Relaxed structures: amorphous Al36Si29Zn25Li10 oxide

A learned potential made each cell by melting and quenching, and DFT then relaxed it at 0 K.

A cell of the glass, with its volume free (Al14Li4O57Si12Zn10), relaxed in r2SCAN+rVV10:
97
Lattice="10.4032 0 0 0 10.4032 0 0 0 10.4032" pbc="T T T"
Zn 10.186 0.6 0.048
O 3.586 2.515 0.126
Si 4.694 9.569 0.339
O 3.037 9.728 0.274
O 8.45 1.674 0.426
Al 1.137 5.456 0.484
O 7.377 8.923 0.499
O 2.116 6.93 0.624
Zn 5.448 2.321 0.788
Si 2.101 2.532 0.752
O 0.717 9.481 0.827
Si 8.829 6.436 1.136
Al 5.858 5.411 1.275
O 1.725 4.014 1.357
O 10.113 5.515 1.554
O 7.492 5.797 1.675
Al 2.087 10.147 1.722
O 1.928 1.447 1.93
O 9.249 7.808 1.942
Si 8.107 8.987 1.916
O 4.888 9.467 1.926
O 4.797 6.654 2.018
Si 8.309 1.495 2.054
O 5.435 3.896 2.094
O 8.888 10.373 2.302
Zn 2.871 7.108 2.45
O 6.715 1.352 2.521
Zn 0.071 3.855 2.608
O 9.133 2.606 2.812
Al 5.457 8.081 2.794
Li 0.356 8.433 2.907
O 2.269 8.978 3.005
O 7.112 8.531 3.102
O 2.282 5.978 3.822
Al 5.254 3.921 3.858
Si 6.138 1.182 4.11
O 4.6 0.743 4.237
Zn 3.547 9.593 4.332
O 3.569 3.631 4.372
O 0.93 3.808 4.531
O 4.869 8.183 4.458
O 0.519 1.175 4.724
O 6.136 2.675 4.714
Si 2.381 4.667 4.71
O 5.737 5.342 4.734
O 10.359 8.721 4.74
O 7.133 0.211 5.005
Zn 6.715 8.713 5.126
Li 4.091 6.692 5.312
Si 0.527 10.078 5.403
Li 4.086 2.101 5.542
Si 0.289 2.607 5.516
O 7.603 6.996 5.476
O 9.076 2.888 5.724
Zn 9.451 7.331 5.852
O 2.128 9.849 5.859
Si 6.491 5.947 6.015
O 2.646 5.254 6.227
Zn 8.322 1.016 6.329
O 10.007 10.336 6.716
O 5.358 6.702 6.846
O 9.794 5.56 6.948
O 0.922 2.746 6.973
Al 8.781 4.13 6.985
O 3.51 1.285 7.23
O 7.124 4.827 7.153
Si 2.859 10.21 7.343
O 4.143 9.242 7.481
O 4.584 4.129 7.704
O 9.139 7.944 7.693
Si 3.237 5.111 7.751
O 7.274 1.276 7.866
Al 10.367 9.24 8.116
Zn 5.899 0.029 8.246
Al 4.935 7.778 8.199
O 6.603 8.62 8.184
O 3.466 6.55 8.422
O 1.667 9.959 8.424
O 9.145 3.211 8.466
Al 9.968 6.495 8.528
Zn 3.622 2.522 8.619
Al 0.612 3.448 8.627
O 2.329 4.09 8.64
Al 6 4.503 8.671
O 0.81 7.747 8.853
Al 7.891 2.186 9.225
Al 8.02 8.524 9.247
O 9.21 9.901 9.242
O 0.284 5.097 9.408
O 6.491 3.136 9.634
O 8.752 6.839 9.921
O 4.786 8.194 9.928
O 0.943 2.228 9.984
O 5.591 5.576 9.956
O 5.368 0.497 10.099
Al 1.767 8.525 10.085
Li 3.976 6.573 10.289

A cell of the glass, with its volume free (Al16Li4O61Si12Zn11), relaxed in r2SCAN+rVV10:
104
Lattice="10.7559 0 0 0 10.7559 0 0 0 10.7559" pbc="T T T"
Al 8.423 8.723 0.084
Zn 6.267 0.114 0.161
O 7.045 1.859 0.195
O 4.179 8.121 0.919
O 0.499 1.033 0.999
Si 10.668 2.584 1.023
O 1.077 3.66 0.982
Al 2.772 3.982 1.126
Al 5.974 7.924 1.139
O 2.911 5.745 1.164
O 5.888 3.98 1.371
Zn 7.325 5.33 1.418
O 6.946 9.426 1.422
O 9.38 8.288 1.512
Al 6.406 2.383 1.826
Zn 10.419 10.068 1.843
O 5.378 0.966 2.052
O 6.156 6.638 2.213
O 9.868 2.723 2.471
O 8.867 5.764 2.535
Zn 1.576 6.125 2.517
Al 3.624 8.76 2.473
O 8.82 0.241 2.608
Li 4.822 5.242 2.638
O 3.09 10.5 2.693
O 3.318 3.65 2.76
Si 9.208 7.329 2.825
Al 7.552 9.78 3.09
Si 4.646 0.176 3.248
O 7.451 2.478 3.193
O 2.497 7.747 3.276
O 5.122 9.32 3.27
Si 8.857 1.717 3.37
O 10.71 7.192 3.444
O 0.598 9.884 3.501
Zn 9.864 4.471 3.688
O 1.04 4.658 3.665
O 8.159 8.222 3.712
O 1.536 2.004 3.803
Al 1.822 0.333 3.882
Si 2.167 3.471 3.888
Li 6.345 7.236 3.944
Al 1.075 8.331 4.148
O 4.707 6.103 4.331
O 7.024 10.674 4.475
O 4.422 0.955 4.609
O 9.379 1.748 4.874
Li 3.237 6.972 5.227
O 2.749 3.79 5.388
O 8.952 4.64 5.429
O 2.326 10.453 5.434
Si 5.413 5.662 5.678
O 6.932 6.359 5.701
O 1.511 8.015 5.792
O 5.697 4.107 5.937
Si 6.721 0.084 6.031
Zn 8.344 2.844 6.05
Al 3.817 0.249 6.193
O 9.433 7.23 6.177
Si 8.43 5.96 6.254
Zn 9.353 9.094 6.435
O 6.69 1.677 6.509
O 5.333 10.176 6.552
O 10.696 10.44 6.583
O 1.119 2.304 6.849
Si 2.511 3.014 6.782
O 4.426 6.352 6.8
Al 1.469 9.502 6.827
O 3.811 1.954 6.933
Al 5.415 2.777 6.948
Li 0.423 7.011 6.898
O 7.824 10.072 6.953
Al 10.569 1.292 7.36
O 2.986 10.144 7.701
O 9.124 2.328 7.808
O 8.447 5.501 7.844
O 2.78 4.083 7.99
O 0.715 8.461 8.184
Al 4.825 6.986 8.332
O 6.512 7.417 8.293
Zn 6.725 9.396 8.423
O 5.326 3.536 8.585
O 0.142 0.838 9.013
Zn 9.013 3.883 9.035
O 3.708 8.115 9.143
Si 3.899 4.162 9.157
Al 7.829 6.541 9.246
Si 3.65 9.784 9.166
O 5.193 10.249 9.406
O 4.169 5.765 9.526
O 9.407 7.578 9.633
Zn 8.928 1.12 9.671
Si 0.251 8.105 9.686
O 8.044 10.148 9.853
Zn 6.409 3.55 10.237
O 7.756 4.988 10.18
Al 1.031 0.167 10.294
O 2.673 10.39 10.276
O 1.366 7.165 10.378
O 9.635 2.778 10.548
O 3.544 3.349 10.469
Al 3.114 6.969 10.622
O 7.13 7.516 10.634
O 0.099 9.451 10.636

A cell of the glass, with its volume free (Al15Li5O59Si12Zn10), relaxed in r2SCAN+rVV10:
101
Lattice="10.8078 0 0 0 10.8078 0 0 0 10.8078" pbc="T T T"
Si 0.586 3.67 0.11
O 9.756 3.669 0.062
Zn 1.288 0.687 0.282
Li 6.657 10.339 0.474
O 8.626 0.629 0.69
Si 2.666 9.012 0.685
Zn 8.395 2.622 0.926
O 3.376 5.713 1.155
O 6.387 3.163 1.266
O 4.053 8.692 1.407
O 1.362 9.352 1.575
O 0.981 3.885 1.717
Zn 4.734 7.002 1.694
O 9.589 5.896 1.871
O 0.657 1.103 2.063
Al 8.589 0.335 2.432
O 6.926 10.53 2.428
Zn 3.078 4.529 2.607
O 6.343 6.745 2.613
Al 0.101 5.135 2.711
Al 8.004 6.155 2.694
O 8.644 2.036 2.826
Al 0.88 10.348 2.959
Zn 5.939 3.417 3.083
Al 0.789 2.483 3.162
O 9.769 10.078 3.216
O 7.647 4.552 3.347
O 5.116 1.522 3.426
O 2.526 2.856 3.445
O 1.335 6.042 3.528
O 2.609 10.721 3.592
Si 6.1 0.195 3.742
O 10.454 3.811 3.762
Al 8.761 3.343 3.922
O 4.614 4.545 3.929
O 8.803 7.223 3.892
Al 3.42 1.467 3.985
O 0.73 8.624 4.099
O 3.214 7.791 4.154
Al 9.771 8.692 4.296
O 5.194 9.822 4.327
Zn 5.575 6.29 4.374
Si 1.688 7.328 4.441
Al 3.536 9.483 4.433
O 0.531 1.375 4.575
O 7.225 0.686 4.774
O 8.468 3.294 5.603
Al 8.615 6.786 5.619
O 3.577 1.399 5.734
Zn 4.067 4.306 5.749
O 6.969 6.43 5.833
O 9.498 8.273 5.998
Si 0.079 1.429 6.112
O 4.455 6.187 6.093
O 1.573 7.053 6.072
O 2.96 9.669 6.152
O 9.704 5.562 6.347
Al 7.771 0.613 6.402
O 9.524 0.63 6.358
Si 9.472 3.965 6.648
O 10.792 2.987 6.718
Zn 3.329 7.692 6.719
Si 2.877 0.377 6.794
O 1.3 0.789 7.055
Zn 0 7.278 7.119
Li 4.996 1.915 7.186
Al 5.866 6.599 7.178
O 6.983 10.088 7.17
O 6.972 1.9 7.382
O 4.109 3.583 7.458
O 5.056 8.182 7.487
O 3.785 0.522 8.12
O 8.715 3.872 8.105
Si 6.244 9.097 8.138
O 7.297 7.766 8.242
O 5.826 5.368 8.421
Si 7.956 2.459 8.519
Si 4.405 4.591 8.699
Li 0.427 1.398 8.79
O 10.088 7.542 8.842
O 9.007 1.342 8.954
O 3.273 5.702 8.982
Li 7.419 5.006 9.318
Si 8.543 7.783 9.347
O 5.667 9.683 9.527
Al 4.353 0.044 9.697
O 7.09 3.031 9.771
Li 0.536 8.732 9.794
O 0.172 10.548 9.83
O 8.436 9.243 10.012
Al 9.292 10.783 10.032
O 4.587 3.702 10.069
O 1.301 2.462 10.19
O 8.176 6.491 10.256
O 0.914 5.222 10.386
O 2.151 7.84 10.444
Al 2.479 6.112 10.476
O 5.286 1.209 10.601
O 2.942 10.399 10.62
Si 5.727 2.738 10.673
Zn 9.808 5.714 10.729

A cell of the glass, with its volume free (Al14Li4O57Si12Zn10), relaxed in r2SCAN+rVV10:
97
Lattice="10.4064 0 0 0 10.4064 0 0 0 10.4064" pbc="T T T"
Li 5.155 4.604 0.011
Li 9.664 9.802 0.126
O 9.51 2.788 0.165
O 1.271 9.758 0.242
O 3.917 3.248 0.488
Zn 8.284 4.261 0.62
Al 7.986 7.334 0.607
O 6.301 6.848 0.714
O 3.996 8.115 0.714
Si 0.653 5.299 0.846
O 0.955 6.906 0.925
O 5.998 9.615 1.036
Al 6.953 0.649 1.077
O 6.526 3.997 1.229
O 8.68 0.535 1.376
Si 1.703 0.255 1.542
O 3.182 0.868 1.468
Si 9.56 1.902 1.527
O 4.067 5.731 1.523
Si 4.964 7.035 1.606
O 1.649 4.334 1.71
O 9.688 5.184 1.717
O 0.688 1.491 1.799
Al 3.38 4.174 1.801
O 8.494 7.823 2.231
O 6.13 1.611 2.346
Si 6.001 3.217 2.513
Zn 0.608 7.759 2.65
O 9.023 2.713 2.829
O 1.384 9.671 2.84
Li 4.359 0.888 2.929
O 5.286 7.626 3.048
O 4.476 3.6 3.122
Zn 0.296 4.517 3.291
O 1.418 6.354 3.623
Si 8.338 8.209 3.793
O 6.704 3.815 3.903
O 9.863 8.565 4.213
O 7.265 9.455 4.176
Al 8.37 3.306 4.33
Al 5.568 8.745 4.291
Al 0.666 9.821 4.465
O 4.414 10.02 4.515
O 1.891 4.081 4.678
O 3.883 5.826 4.735
O 7.788 7.002 4.744
Al 5.089 4.492 4.804
Si 2.304 5.719 4.789
O 9.66 4.351 4.907
O 2.505 1.244 5.073
O 1.989 9.064 5.394
O 10.247 0.56 5.474
Si 3.152 10.243 5.53
Zn 7.613 0.367 5.713
O 8.096 2.264 5.69
Al 2.619 2.838 5.79
O 4.296 3.359 5.94
O 5.674 8.024 5.919
O 6.181 5.322 5.981
Si 6.805 6.792 6.051
Al 0.439 4.485 6.24
O 1.493 6.017 6.223
O 1.437 3.25 7.037
Zn 1.281 7.88 7.042
Si 10.049 0.321 7.07
O 8.775 9.669 7.11
O 3.565 10.233 7.093
O 6.365 0.622 7.241
Al 8.526 2.94 7.272
Zn 5.351 9.412 7.373
O 9.484 4.441 7.491
O 7.52 7.097 7.461
Zn 4.999 3.979 7.633
O 0.866 9.958 7.772
O 9.637 1.685 7.871
O 10.128 7.228 8.041
O 7.002 3.094 8.08
Al 8.677 8.242 8.154
Si 6.21 1.703 8.477
Zn 3.977 6.964 8.523
O 2.589 8.207 8.53
Al 2.443 10.22 8.601
O 4.689 2.225 8.66
O 4.944 5.474 8.746
Al 9.703 5.68 8.74
Zn 0.726 2.771 8.951
O 5.498 8.371 8.979
Li 6.524 6.471 9.053
O 2.113 1.489 9.24
O 0.624 4.898 9.665
O 4.001 10.333 9.675
O 6.777 1.154 9.853
O 8.393 5.907 9.9
O 8.458 8.567 9.853
Al 3.624 1.733 10.135
Si 4.974 9.192 10.294
Zn 2.092 8.01 10.389

A cell of the glass, with its volume free (Al16Li4O61Si12Zn11), relaxed in r2SCAN+rVV10:
104
Lattice="10.8438 0 0 0 10.8438 0 0 0 10.8438" pbc="T T T"
O 1.661 7.183 0.221
Al 8.081 5.731 0.331
Si 2.511 3.777 0.628
Si 3.021 10.311 0.607
O 8.737 4.092 0.757
O 10.177 6.542 0.842
O 4.312 0.296 1.108
Zn 4.958 5.844 1.08
O 5.468 7.925 1.119
Al 6.914 1.353 1.416
O 1.602 4.85 1.447
Si 1.894 6.418 1.627
O 7.712 10.559 1.562
O 10.451 10.766 1.609
O 3.151 2.802 1.705
O 7.944 6.563 1.946
Zn 6.908 8.818 1.895
O 2.354 9.565 1.88
O 8.586 1.905 1.999
O 3.409 6.624 2.101
Si 9.102 0.339 2.296
Al 4.117 1.542 2.291
Li 0.432 9.237 2.313
Si 9.648 6.703 2.369
O 5.786 1.836 2.609
Al 8.959 3.648 2.621
O 1.002 6.967 2.899
O 9.699 8.212 2.918
O 9.784 5.259 3.122
O 5.461 5.899 3.221
O 7.391 4.052 3.348
Al 7.154 5.769 3.407
Al 2.901 9.783 3.521
O 3.251 0.679 3.639
Al 4.138 6.869 3.722
O 6.884 9.083 3.77
O 9.084 0.086 3.908
O 4.297 8.712 3.89
O 9.778 2.775 4.028
Zn 6.035 2.928 4.234
Zn 8.71 8.807 4.406
O 1.608 9.023 4.391
O 1.583 2.571 4.49
Si 1.382 7.425 4.482
O 7.987 6.612 4.654
O 2.778 6.575 4.824
Si 5.67 8.97 4.832
Si 2.947 1.765 4.919
O 4.243 2.691 4.944
Al 8.908 1.379 5.135
Si 0.156 2.955 5.127
Zn 9.67 5.69 5.331
O 7.252 2.004 5.472
O 0.358 6.925 5.584
O 5.552 10.355 5.624
O 5.782 7.595 5.657
O 0.237 4.376 5.848
O 2.528 0.821 6.129
O 10.297 1.884 6.173
Al 7.385 6.978 6.345
O 8.615 8.403 6.324
Al 6.654 0.608 6.398
Zn 1.837 5.413 6.363
O 8.402 0.117 6.457
O 8.348 5.497 6.851
O 10.792 9.907 6.958
Si 9.229 9.693 7.124
Al 1.46 10.776 7.241
Li 7.27 3.94 7.535
O 2.608 4.687 7.879
Zn 4.179 0.368 8.029
O 6.067 0.717 8.01
O 2.779 9.935 8.004
O 6.764 7.158 8.051
Zn 10.065 2.12 8.162
O 5.47 4.499 8.229
O 0.898 1.211 8.359
Zn 9.367 5.519 8.454
O 8.563 9.59 8.608
Al 3.905 3.886 8.747
O 8.877 3.576 8.827
O 3.597 2.127 8.891
Li 2.915 8.331 8.908
Al 5.805 5.989 9.03
Li 1.382 4.844 9.248
O 0.16 6.223 9.153
Al 7.669 8.19 9.152
Zn 7.349 0.336 9.423
O 4.591 7.169 9.542
Al 2.035 1.701 9.558
O 9.339 1.196 9.861
O 8.522 6.866 9.898
O 6.42 9.183 9.958
O 10.702 8.81 10.161
Al 8.54 2.751 10.378
O 1.472 3.137 10.387
Si 0.125 7.274 10.395
O 3.702 9.277 10.406
O 3.666 4.506 10.547
Si 5.063 8.408 10.478
Zn 10.642 10.678 10.493
O 6.963 1.921 10.632
O 1.907 0.355 10.693
O 6.409 5.51 10.667

A cell of the glass, with its volume free (Al14Li4O57Si12Zn10), relaxed in r2SCAN+rVV10:
97
Lattice="10.678 0 0 0 10.678 0 0 0 10.678" pbc="T T T"
Li 10.627 0.956 0.235
Si 4.863 3.357 0.151
O 6.512 3.668 0.218
Al 0.093 3.972 0.394
Al 4.886 6.339 0.426
O 4.891 8.17 0.575
O 4.56 1.955 0.806
O 9.035 4.416 0.833
O 4.218 4.701 0.872
Zn 8.212 6.238 1.235
Al 9.103 9.02 1.338
Si 7.657 3.626 1.358
O 2.056 6.868 1.413
O 7.6 8.063 1.447
O 10.016 7.417 1.454
O 6.125 10.081 1.522
Si 6.001 8.291 1.756
O 7.757 2.159 1.897
O 1.125 3.714 1.863
Zn 2.564 5.022 2.238
O 5.542 6.656 2.162
O 10.251 1.711 2.297
Si 0.777 7.43 2.292
O 7.256 4.762 2.558
O 9.061 10.117 2.72
O 0.944 8.972 2.759
Si 0.823 2.485 2.948
O 2.086 1.457 2.95
Al 8.654 1.202 3.06
Si 5.823 10.502 3.052
O 4.305 0.178 3.239
Al 5.57 5.388 3.42
O 0.732 6.381 3.536
O 5.901 8.826 3.469
O 3.834 4.845 3.634
Al 10.435 9.734 3.812
O 6.916 0.644 3.85
Si 3.123 0.912 4.05
Zn 8.014 4.088 4.325
O 0.59 3.005 4.455
O 8.641 2.31 4.608
O 5.932 3.972 4.638
O 5.786 6.565 4.797
O 9.928 8.415 4.846
O 3.76 2.073 4.928
O 10.304 0.358 4.955
Al 4.158 3.74 4.981
O 2.467 10.43 4.989
Al 0.41 7.132 5.072
Si 5.83 8.155 5.051
Zn 6.92 1.596 5.535
Al 10.226 2.026 5.49
O 4.424 8.743 5.621
O 1.888 7.922 5.745
O 8.21 5.157 5.85
O 7.051 8.666 5.912
Si 2.891 9.18 5.918
Zn 6.271 5.175 6.206
Zn 9.189 9.701 6.224
O 0.003 6.335 6.566
O 4 4.126 6.673
O 7.874 0.355 6.832
O 5.981 2.177 7.164
O 10.27 2.304 7.185
Al 9.175 5.701 7.158
Zn 0.848 7.818 7.527
O 2.726 9.548 7.497
Al 4.335 2.685 7.654
Zn 6.776 9.475 7.679
O 10.161 9.176 7.764
O 3.158 1.458 7.918
O 6.162 5.383 8.049
Al 7.195 1.29 8.158
Li 4.193 5.214 8.303
O 9.639 4.572 8.402
O 8.386 6.798 8.386
O 5.935 7.957 8.478
Si 2.677 0.121 8.636
Si 9.735 2.962 8.552
O 8.191 2.503 8.846
Si 6.828 6.644 8.822
Li 6.794 3.848 8.987
O 6.471 0.094 9.154
O 4.618 3.468 9.228
O 1.22 0.131 9.323
Zn 4.297 8.458 9.386
Al 0.087 9.476 9.354
Li 10.062 6.167 9.487
O 1.004 7.888 9.486
O 3.605 6.56 9.726
O 3.731 10.215 9.724
O 10.56 2.651 9.942
O 0.852 5.3 10.299
Al 1.927 6.642 10.318
O 6.603 6.249 10.399
Zn 5.253 0.399 10.619
O 9.71 9.863 10.66
